Relaxed structures: Fm-3m ScN(100) on Pca21 ZrO2(100)

5 cells of ScN(100) on 2 of ZrO2(100), with [031] along [011]; the film is strained by +1.0% and +0.6% in the plane and −0.1% along its normal. The learned potential PET-MAD placed the film on the substrate, for up to three pairs of terminations. DFT then relaxed up to 6 Å on each side of the interface, with the rest of the substrate held and the rest of the film rigid, and the same atoms of each slab alone.

The interface (50 N, 56 O, 50 Sc and 28 Zr atoms), relaxed in r2SCAN+rVV10:
184
Lattice="5.0641 5.0854 0 -5.0641 5.0854 0 0 0 53.76" pbc="T T F"
O 0.026 3.837 7.029
O 0.026 8.922 7.029
O -2.555 6.23 7.212
O 2.509 6.23 7.212
Zr 1.216 2.555 7.979
Zr 1.216 7.64 7.979
Zr -1.234 5.036 8.135
Zr 3.831 5.036 8.135
O -2.325 3.485 8.834
O 2.74 3.485 8.834
O 0.097 1.267 9.091
O 0.097 6.352 9.091
O 0.111 3.8 9.628
O 0.111 8.885 9.628
O -2.299 5.948 9.957
O 2.765 5.948 9.957
Zr -1.213 2.543 10.576
Zr -1.213 7.628 10.576
Zr -3.875 5.065 10.864
Zr 1.19 5.065 10.864
O -2.859 3.311 11.459
O 2.206 3.311 11.459
O -0.178 1.264 11.877
O -0.178 6.349 11.877
O -0.184 3.803 12.199
O -0.184 8.888 12.199
O -2.889 5.795 12.67
O 2.175 5.795 12.67
Zr 1.179 2.551 13.206
Zr 1.179 7.636 13.206
Zr -1.179 5.094 13.53
Zr 3.885 5.094 13.53
O -2.175 3.252 14.066
O 2.889 3.252 14.066
O 0.195 1.272 14.594
O 0.195 6.357 14.594
O 0.195 3.814 14.778
O 0.195 8.9 14.778
O -2.175 5.795 15.306
O 2.889 5.795 15.306
Zr -1.179 2.551 15.842
Zr -1.179 7.636 15.842
Zr -3.885 5.094 16.166
Zr 1.179 5.094 16.166
O -2.889 3.252 16.702
O 2.175 3.252 16.702
O -0.195 1.272 17.23
O -0.195 6.357 17.23
O -0.195 3.814 17.414
O -0.195 8.9 17.414
O -2.889 5.795 17.942
O 2.175 5.795 17.942
Zr 1.179 2.551 18.478
Zr 1.179 7.636 18.478
Zr -1.179 5.094 18.802
Zr 3.885 5.094 18.802
O -2.175 3.252 19.338
O 2.889 3.252 19.338
O 0.195 1.259 19.846
O 0.175 6.344 19.828
O 0.228 3.789 19.99
O 0.221 8.887 20.055
O -2.168 5.806 20.613
O 2.852 5.824 20.566
Zr -1.192 2.551 21.09
Zr -1.084 7.604 21.108
Zr 1.224 4.915 21.349
Zr -3.921 5.089 21.516
O -2.871 3.156 22.113
O 2.452 3.527 22.2
O -0.25 1.238 22.395
O -0.295 3.842 22.537
O 0.267 6.308 22.503
O -0.191 8.758 22.652
O -2.773 5.699 23.155
Zr -1.084 5.24 23.833
Zr 1.278 7.796 23.925
Zr 3.248 3.906 24.207
O 2.454 5.942 24.341
Zr -0.323 1.903 24.357
O -1.822 3.453 24.627
O -0.694 7.18 24.637
O 1.355 2.946 24.654
O 0.012 10.007 24.697
N -0.636 1.84 26.608
N 3.275 3.903 26.605
Sc 2.265 5.916 26.623
N 1.305 7.909 26.628
Sc 1.357 2.878 26.723
Sc -1.74 3.882 26.728
Sc -4.711 4.878 26.686
N 0.238 4.932 26.701
Sc -0.734 6.888 26.722
N -2.697 5.86 26.772
Sc -0.714 1.83 28.894
N 1.307 2.862 28.921
N -1.728 3.841 28.921
Sc 3.342 3.89 28.899
N -4.781 4.881 28.914
Sc 0.295 4.887 28.907
Sc -2.741 5.905 28.922
N 2.326 5.909 28.865
N -0.717 6.946 28.927
Sc 1.307 7.926 28.902
N -0.717 1.831 31.132
Sc 1.31 2.856 31.139
Sc -1.731 3.865 31.137
N 3.328 3.879 31.133
Sc -4.769 4.889 31.139
N 0.296 4.893 31.136
N -2.742 5.901 31.148
Sc 2.323 5.905 31.138
Sc -0.716 6.924 31.138
N 1.311 7.934 31.135
Sc -0.717 1.837 33.365
N 1.308 2.854 33.365
N -1.73 3.871 33.365
Sc 3.334 3.871 33.365
N -4.769 4.888 33.365
Sc 0.295 4.888 33.365
Sc -2.743 5.905 33.365
N 2.321 5.905 33.365
N -0.717 6.922 33.365
Sc 1.308 7.939 33.365
N -0.717 1.837 35.615
Sc 1.308 2.854 35.615
Sc -1.73 3.871 35.615
N 3.334 3.871 35.615
Sc -4.769 4.888 35.615
N 0.295 4.888 35.615
N -2.743 5.905 35.615
Sc 2.321 5.905 35.615
Sc -0.717 6.922 35.615
N 1.308 7.939 35.615
Sc -0.717 1.837 37.865
N 1.308 2.854 37.865
N -1.73 3.871 37.865
Sc 3.334 3.871 37.865
N -4.769 4.888 37.865
Sc 0.295 4.888 37.865
Sc -2.743 5.905 37.865
N 2.321 5.905 37.865
N -0.717 6.922 37.865
Sc 1.308 7.939 37.865
N -0.717 1.837 40.114
Sc 1.308 2.854 40.114
Sc -1.73 3.871 40.114
N 3.334 3.871 40.114
Sc -4.769 4.888 40.114
N 0.295 4.888 40.114
N -2.743 5.905 40.114
Sc 2.321 5.905 40.114
Sc -0.717 6.922 40.114
N 1.308 7.939 40.114
Sc -0.717 1.837 42.364
N 1.308 2.854 42.364
N -1.73 3.871 42.364
Sc 3.334 3.871 42.364
N -4.769 4.888 42.364
Sc 0.295 4.888 42.364
Sc -2.743 5.905 42.364
N 2.321 5.905 42.364
N -0.717 6.922 42.364
Sc 1.308 7.939 42.364
N -0.72 1.836 44.593
Sc 1.312 2.856 44.577
Sc -1.727 3.873 44.577
N 3.331 3.87 44.593
Sc -4.765 4.89 44.577
N 0.293 4.887 44.593
N -2.746 5.904 44.593
Sc 2.324 5.907 44.577
Sc -0.714 6.924 44.577
N 1.306 7.939 44.593
Sc -0.717 1.837 46.741
Sc 3.334 3.871 46.741
Sc 0.295 4.888 46.741
Sc -2.743 5.905 46.741
Sc 1.308 7.939 46.741
N 1.308 2.853 46.769
N -1.731 3.87 46.769
N -4.769 4.888 46.769
N 2.321 5.905 46.769
N -0.718 6.922 46.769

The strained slab of Fm-3m ScN(100) alone (50 N and 50 Sc atoms), relaxed in r2SCAN+rVV10:
100
Lattice="5.0641 5.0854 0 -5.0641 5.0854 0 0 0 33.6" pbc="T T F"
N -0.717 1.84 6.764
Sc 1.308 2.857 6.772
Sc -1.73 3.874 6.772
N 3.334 3.874 6.764
Sc -4.768 4.891 6.772
N 0.295 4.892 6.764
N -2.743 5.909 6.764
Sc 2.321 5.908 6.772
Sc -0.717 6.925 6.772
N 1.308 7.943 6.764
Sc -0.717 1.84 8.942
N 1.308 2.857 8.935
N -1.73 3.874 8.935
Sc 3.334 3.874 8.942
N -4.769 4.891 8.935
Sc 0.296 4.891 8.942
Sc -2.743 5.908 8.942
N 2.321 5.908 8.935
N -0.717 6.926 8.935
Sc 1.309 7.942 8.942
N -0.717 1.84 11.178
Sc 1.308 2.857 11.178
Sc -1.73 3.874 11.178
N 3.334 3.874 11.178
Sc -4.768 4.891 11.178
N 0.295 4.891 11.178
N -2.743 5.908 11.178
Sc 2.321 5.908 11.178
Sc -0.717 6.925 11.178
N 1.308 7.943 11.178
Sc -0.717 1.84 13.406
N 1.308 2.857 13.406
N -1.73 3.874 13.406
Sc 3.334 3.874 13.406
N -4.769 4.891 13.406
Sc 0.296 4.891 13.406
Sc -2.743 5.908 13.406
N 2.321 5.908 13.406
N -0.717 6.926 13.406
Sc 1.308 7.942 13.406
N -0.717 1.84 15.655
Sc 1.308 2.857 15.655
Sc -1.73 3.874 15.655
N 3.334 3.874 15.655
Sc -4.769 4.891 15.655
N 0.296 4.891 15.655
N -2.743 5.908 15.655
Sc 2.321 5.908 15.655
Sc -0.717 6.926 15.655
N 1.308 7.942 15.655
Sc -0.717 1.84 17.905
N 1.308 2.857 17.905
N -1.73 3.874 17.905
Sc 3.334 3.874 17.905
N -4.769 4.891 17.905
Sc 0.296 4.891 17.905
Sc -2.743 5.908 17.905
N 2.321 5.908 17.905
N -0.717 6.926 17.905
Sc 1.308 7.942 17.905
N -0.717 1.84 20.155
Sc 1.308 2.857 20.155
Sc -1.73 3.874 20.155
N 3.334 3.874 20.155
Sc -4.769 4.891 20.155
N 0.296 4.891 20.155
N -2.743 5.908 20.155
Sc 2.321 5.908 20.155
Sc -0.717 6.926 20.155
N 1.308 7.942 20.155
Sc -0.717 1.84 22.405
N 1.308 2.857 22.405
N -1.73 3.874 22.405
Sc 3.334 3.874 22.405
N -4.769 4.891 22.405
Sc 0.296 4.891 22.405
Sc -2.743 5.908 22.405
N 2.321 5.908 22.405
N -0.717 6.926 22.405
Sc 1.308 7.942 22.405
N -0.72 1.839 24.634
Sc 1.312 2.859 24.618
Sc -1.727 3.876 24.618
N 3.332 3.874 24.634
Sc -4.765 4.893 24.618
N 0.293 4.891 24.634
N -2.745 5.908 24.634
Sc 2.325 5.91 24.618
Sc -0.714 6.927 24.618
N 1.306 7.942 24.634
Sc -0.717 1.84 26.781
N 1.308 2.857 26.81
N -1.73 3.874 26.81
Sc 3.334 3.875 26.781
N -4.769 4.891 26.81
Sc 0.296 4.892 26.781
Sc -2.743 5.909 26.781
N 2.321 5.908 26.81
N -0.718 6.925 26.81
Sc 1.308 7.943 26.781
